Relaxed structures: P-3m1 PdTe2(0001) on I-42d CdGeAs2(110)

10 cells of PdTe2(0001) on 3 of CdGeAs2(110), with [1-100] along [1-11]; the film is strained by +2.7% and −2.6% in the plane and +0.4% along its normal. The learned potential PET-MAD placed the film on the substrate, for up to three pairs of terminations. DFT then relaxed up to 6 Å on each side of the interface, with the rest of the substrate held and the rest of the film rigid, and the same atoms of each slab alone.

The interface (66 As, 33 Cd, 33 Ge, 30 Pd and 60 Te atoms), relaxed in r2SCAN+rVV10:
222
Lattice="7.0349 0 0 1.0783 20.2467 0 0 0 50.4" pbc="T T F"
As 2.595 6.119 6.636
As 7.644 12.867 6.636
As 5.659 19.616 6.636
As 6.839 2.528 7.056
As 4.853 9.277 7.056
As 2.868 16.026 7.056
Cd 2.204 3.675 7.51
Cd 7.254 10.424 7.51
Cd 5.268 17.173 7.51
Ge 6.551 0.163 7.562
Ge 4.565 6.912 7.562
Ge 2.579 13.66 7.562
As 6.135 5.865 9.059
Cd 1.619 6.717 9.079
As 4.149 12.614 9.059
Cd 6.668 13.466 9.079
As 2.164 19.363 9.059
Cd 4.683 20.215 9.079
Ge 6.009 3.418 9.167
Ge 4.024 10.167 9.167
Ge 2.038 16.916 9.167
As 3.709 2.598 9.356
As 1.723 9.347 9.356
As 6.772 16.095 9.356
As 0.17 2.644 11.18
As 5.219 9.393 11.18
As 3.234 16.141 11.18
Cd 0.008 0.012 11.316
Ge 2.498 3.364 11.315
Cd 5.057 6.761 11.316
Ge 7.548 10.113 11.315
Cd 3.072 13.51 11.316
Ge 5.562 16.862 11.315
As 2.589 5.811 11.397
As 7.638 12.56 11.397
As 5.653 19.309 11.397
As 3.58 2.434 13.287
As 1.594 9.183 13.287
As 6.644 15.932 13.287
Ge 3.517 0 13.408
Cd 6.042 3.374 13.408
Ge 1.532 6.749 13.408
Cd 4.057 10.123 13.408
Ge 6.581 13.498 13.408
Cd 2.071 16.872 13.408
As 6.249 6.002 13.529
As 4.264 12.751 13.529
As 2.278 19.5 13.529
As 2.732 6.002 15.394
As 0.746 12.751 15.394
As 5.796 19.5 15.394
Ge 0 0 15.515
Cd 2.525 3.374 15.515
Ge 5.049 6.749 15.515
Cd 0.539 10.123 15.515
Ge 3.064 13.498 15.515
Cd 5.588 16.872 15.515
As 7.097 2.434 15.636
As 5.112 9.183 15.636
As 3.126 15.932 15.636
As 6.105 5.809 17.502
As 4.119 12.557 17.502
As 2.134 19.306 17.502
Cd 3.517 0 17.622
Ge 6.042 3.374 17.622
Cd 1.532 6.749 17.622
Ge 4.057 10.123 17.622
Cd 6.581 13.498 17.622
Ge 2.071 16.872 17.622
As 3.725 2.628 17.743
As 1.739 9.377 17.743
As 6.788 16.125 17.743
As 0.207 2.628 19.609
As 5.256 9.377 19.609
As 3.271 16.125 19.609
Cd 0 0 19.73
Ge 2.525 3.374 19.73
Cd 5.049 6.749 19.73
Ge 0.539 10.123 19.73
Cd 3.064 13.498 19.73
Ge 5.588 16.872 19.73
As 2.587 5.809 19.85
As 7.636 12.557 19.85
As 5.651 19.306 19.85
As 3.58 2.434 21.716
As 1.594 9.183 21.716
As 6.644 15.932 21.716
Ge 3.517 0 21.837
Cd 6.042 3.374 21.837
Ge 1.532 6.749 21.837
Cd 4.057 10.123 21.837
Ge 6.581 13.498 21.837
Cd 2.071 16.872 21.837
As 6.249 6.002 21.957
As 4.264 12.751 21.957
As 2.278 19.5 21.957
As 2.747 6.018 23.836
As 0.73 12.752 23.831
As 5.83 19.451 23.774
Ge 0.013 0.022 23.928
Cd 2.479 3.398 23.911
Ge 5.079 6.779 23.94
Ge 3.048 13.518 23.929
As 5.162 9.211 24.035
Cd 0.603 10.113 23.983
Cd 5.587 16.827 23.953
As 7.058 2.458 24.079
As 3.112 15.951 24.057
As 6.141 5.834 25.926
As 4.08 12.575 25.917
As 2.161 19.336 25.918
Cd 6.519 13.544 26.029
Cd 4.682 20.229 25.984
As 3.666 2.598 26.13
Ge 5.968 3.401 26.06
Cd 1.566 6.787 26.087
Ge 4.164 10.119 26.065
Ge 2.074 16.892 26.056
As 1.837 9.382 26.201
As 6.786 16.158 26.191
Cd 6.542 0.054 27.757
Cd 5.009 6.992 28
Cd 2.836 13.619 27.978
As 7.087 2.66 28.083
As 3.192 16.274 28.124
Ge 5.562 16.986 28.13
Ge 2.474 3.249 28.154
As 5.227 9.624 28.192
Ge 0.673 10.205 28.175
As 2.708 5.674 28.271
As 7.447 12.609 28.325
As 5.194 19.367 28.452
Te 2.39 9.758 30.394
Te 6.577 15.951 30.439
Te 2.494 1.835 30.491
Te 5.986 3.82 30.603
Te 6.903 19.872 30.716
Te 6.038 7.7 30.806
Te 6.355 11.915 30.752
Te 3.203 17.863 30.802
Te 2.476 5.822 30.879
Te 3.011 13.786 30.857
Pd 4.758 1.792 31.944
Pd 1.262 3.738 32.019
Pd 1.331 7.888 32.094
Pd 4.995 9.817 32.084
Pd 1.649 11.821 32.072
Pd 5.339 13.963 32.096
Pd 1.948 15.913 32.113
Pd 5.593 17.907 32.069
Pd 2.176 19.918 32.129
Pd 4.831 5.785 32.178
Te 7.045 1.746 33.394
Te 3.614 3.757 33.424
Te 3.987 11.841 33.428
Te 7.661 13.978 33.443
Te 4.567 20.042 33.361
Te 7.18 5.783 33.475
Te 3.647 7.932 33.504
Te 7.386 9.941 33.508
Te 4.359 15.989 33.521
Te 7.903 17.929 33.475
Te 2.279 1.831 35.87
Te 5.904 3.856 35.87
Te 2.495 5.881 35.87
Te 6.12 7.905 35.87
Te 2.71 9.93 35.87
Te 6.336 11.955 35.87
Te 2.926 13.979 35.87
Te 6.551 16.004 35.87
Te 3.142 18.029 35.87
Te 6.767 20.053 35.87
Pd 4.626 1.869 37.239
Pd 1.216 3.894 37.239
Pd 4.842 5.919 37.239
Pd 1.432 7.944 37.239
Pd 5.057 9.968 37.239
Pd 1.648 11.993 37.239
Pd 5.273 14.018 37.239
Pd 1.863 16.042 37.239
Pd 5.489 18.067 37.239
Pd 2.079 20.091 37.239
Te 6.971 1.908 38.609
Te 3.561 3.933 38.609
Te 7.186 5.957 38.609
Te 3.777 7.982 38.609
Te 7.402 10.007 38.609
Te 3.993 12.031 38.609
Te 7.618 14.056 38.609
Te 4.208 16.081 38.609
Te 7.833 18.105 38.609
Te 4.424 20.13 38.609
Te 2.276 1.982 41.063
Te 5.901 4.006 41.063
Te 2.491 6.031 41.063
Te 6.117 8.056 41.063
Te 2.707 10.08 41.063
Te 6.332 12.105 41.063
Te 2.923 14.13 41.063
Te 6.548 16.154 41.063
Te 3.138 18.179 41.063
Te 6.764 20.204 41.063
Pd 0.997 0.001 42.412
Pd 4.622 2.025 42.412
Pd 1.212 4.05 42.412
Pd 4.838 6.075 42.412
Pd 1.428 8.099 42.412
Pd 5.053 10.124 42.412
Pd 1.644 12.149 42.412
Pd 5.269 14.173 42.412
Pd 1.859 16.198 42.412
Pd 5.485 18.223 42.412
Te 3.342 0.05 43.781
Te 6.968 2.074 43.781
Te 3.558 4.099 43.781
Te 7.183 6.124 43.781
Te 3.774 8.148 43.781
Te 7.399 10.173 43.781
Te 3.989 12.198 43.781
Te 7.615 14.222 43.781
Te 4.205 16.247 43.781
Te 7.83 18.272 43.781

The strained slab of P-3m1 PdTe2(0001) alone (30 Pd and 60 Te atoms), relaxed in r2SCAN+rVV10:
90
Lattice="7.0349 0 0 1.0783 20.2467 0 0 0 26.88" pbc="T T F"
Te 2.318 1.722 6.9
Te 5.943 3.746 6.901
Te 2.533 5.771 6.9
Te 6.158 7.796 6.901
Te 2.749 9.821 6.9
Te 6.375 11.845 6.901
Te 2.965 13.87 6.9
Te 6.591 15.895 6.901
Te 3.18 17.919 6.9
Te 6.805 19.943 6.9
Pd 4.662 1.768 8.268
Pd 1.253 3.793 8.268
Pd 4.878 5.818 8.268
Pd 1.469 7.843 8.268
Pd 5.094 9.868 8.268
Pd 1.685 11.892 8.268
Pd 5.31 13.917 8.268
Pd 1.9 15.941 8.268
Pd 5.525 17.966 8.268
Pd 2.115 19.99 8.269
Te 7.007 1.811 9.614
Te 3.598 3.834 9.614
Te 7.223 5.86 9.614
Te 3.814 7.885 9.614
Te 7.439 9.909 9.614
Te 4.029 11.935 9.615
Te 7.655 13.958 9.614
Te 4.245 15.983 9.614
Te 7.87 18.008 9.614
Te 4.461 20.032 9.614
Te 2.322 1.893 12.069
Te 5.947 3.918 12.069
Te 2.537 5.942 12.069
Te 6.163 7.967 12.069
Te 2.753 9.992 12.069
Te 6.378 12.017 12.069
Te 2.969 14.041 12.069
Te 6.594 16.066 12.069
Te 3.184 18.09 12.069
Te 6.81 20.115 12.069
Pd 4.669 1.931 13.438
Pd 1.259 3.956 13.438
Pd 4.885 5.981 13.438
Pd 1.475 8.005 13.438
Pd 5.1 10.03 13.438
Pd 1.691 12.055 13.438
Pd 5.316 14.079 13.438
Pd 1.906 16.104 13.438
Pd 5.532 18.129 13.438
Pd 2.122 20.153 13.438
Te 7.014 1.97 14.808
Te 3.604 3.994 14.808
Te 7.229 6.019 14.808
Te 3.82 8.044 14.808
Te 7.445 10.069 14.808
Te 4.035 12.093 14.808
Te 7.661 14.118 14.808
Te 4.251 16.142 14.808
Te 7.876 18.167 14.808
Te 4.467 20.192 14.808
Te 5.728 0.019 17.262
Te 2.319 2.044 17.262
Te 5.944 4.068 17.262
Te 2.534 6.093 17.262
Te 6.159 8.118 17.262
Te 2.75 10.142 17.262
Te 6.375 12.167 17.262
Te 2.966 14.192 17.262
Te 6.591 16.216 17.262
Te 3.181 18.241 17.262
Pd 1.039 0.063 18.611
Pd 4.665 2.087 18.611
Pd 1.255 4.112 18.611
Pd 4.88 6.137 18.611
Pd 1.471 8.161 18.611
Pd 5.096 10.186 18.611
Pd 1.686 12.211 18.611
Pd 5.312 14.235 18.611
Pd 1.902 16.26 18.611
Pd 5.527 18.285 18.611
Te 3.385 0.112 19.98
Te 7.01 2.136 19.98
Te 3.601 4.161 19.98
Te 7.226 6.186 19.98
Te 3.816 8.21 19.98
Te 7.442 10.235 19.98
Te 4.032 12.26 19.98
Te 7.657 14.284 19.98
Te 4.248 16.309 19.98
Te 7.873 18.334 19.98
